Relaxed surfaces of Os2Zn2B (Cmcm)

Miller indices refer to the conventional cell with roughly a = 2.9 Å, b = 26.6 Å, c = 9.9 Å. A slab's termination, or an adsorbate's site, needn't be the most stable one. Unless it was free, the lattice is the bulk crystal's, which may come from another functional.

A (010) slab (6 B, 12 Os and 12 Zn atoms), relaxed in r2SCAN:
30
Lattice="2.8773 0 0 0 9.9017 0 0 0 26.9631" pbc="T T F"
Zn 0 0.99 7.363
Zn 0 3.96 7.363
Zn 0 7.426 8.522
Os 1.439 5.312 9.037
Os 1.439 9.541 9.037
Os 1.439 2.475 9.052
B 0 1.013 9.83
B 0 3.937 9.83
Zn 0 6.165 11.118
Zn 0 8.688 11.118
Os 1.439 1.113 11.467
Os 1.439 3.838 11.467
B 0 2.475 12.387
Os 1.439 7.426 13.013
Zn 0 0 13.482
Zn 0 4.951 13.482
Os 1.439 2.475 13.95
B 0 7.426 14.576
Os 1.439 6.064 15.496
Os 1.439 8.789 15.496
Zn 0 1.214 15.845
Zn 0 3.737 15.845
B 0 5.964 17.133
B 0 8.888 17.133
Os 1.439 0.361 17.926
Os 1.439 4.59 17.926
Os 1.439 7.426 17.911
Zn 0 2.475 18.441
Zn 0 5.941 19.6
Zn 0 8.911 19.6

A (021) slab (12 B, 24 Os and 24 Zn atoms, net moment 0.3 μB), relaxed in r2SCAN with the first 26 atoms held:
60
Lattice="2.8773 0 0 -1.4386 16.59 0 0 0 29.7963" pbc="T T F"
Os 0 14.343 11.442
Zn 1.439 9.254 11.842
Os 0 11.61 11.782
B 0 5.264 12.162
B 0 2.312 12.528
B 1.439 13.079 12.519
Os 1.439 6.746 12.698
Os 1.439 3.869 13.063
Os 1.439 1.052 13.465
Zn 1.439 15.375 13.563
Zn 1.439 10.875 14.021
Os 0 13.167 14.093
Zn 0 8.398 14.171
Zn 0 5.603 14.662
Zn 0 2.955 15.135
Zn 0 0.307 15.608
Zn 1.439 14.102 16.098
Os 1.439 9.333 16.176
Zn 0 11.625 16.249
Zn 0 7.124 16.707
Os 1.439 4.858 16.804
Os 1.439 2.041 17.206
Os 0 15.754 17.571
B 0 3.598 17.742
B 0 9.421 17.75
B 0 0.646 18.107
Zn 1.439 14.351 7.53
Zn 1.439 11.095 7.753
Zn 0 5.717 8.225
Os 1.439 3.492 8.277
Zn 0 1.299 8.398
Zn 1.439 8 8.369
Os 0 12.804 9.183
Os 0 15.812 9.161
Os 0 9.883 9.554
B 0 3.501 9.817
B 1.439 14.33 9.824
B 1.439 11.377 10.15
Zn 0 7.367 10.543
Os 1.439 4.983 10.561
Os 1.439 2.221 10.858
Zn 0 0.044 11.29
Os 1.439 10.874 18.536
Zn 0 13.222 18.483
Os 1.439 8.178 18.793
Zn 0 5.854 18.886
Os 1.439 3.692 19.421
Os 1.439 0.93 19.707
Zn 1.439 15.136 19.735
B 0 11.157 20.142
B 0 2.412 20.453
B 0 8.121 20.626
Os 1.439 12.62 20.757
Os 1.439 6.594 20.927
Os 1.439 9.689 20.997
Zn 0 4.597 21.839
Zn 0 14.5 21.927
Os 1.439 2.398 21.995
Zn 0 0.182 22.055
Zn 0 11.311 22.518
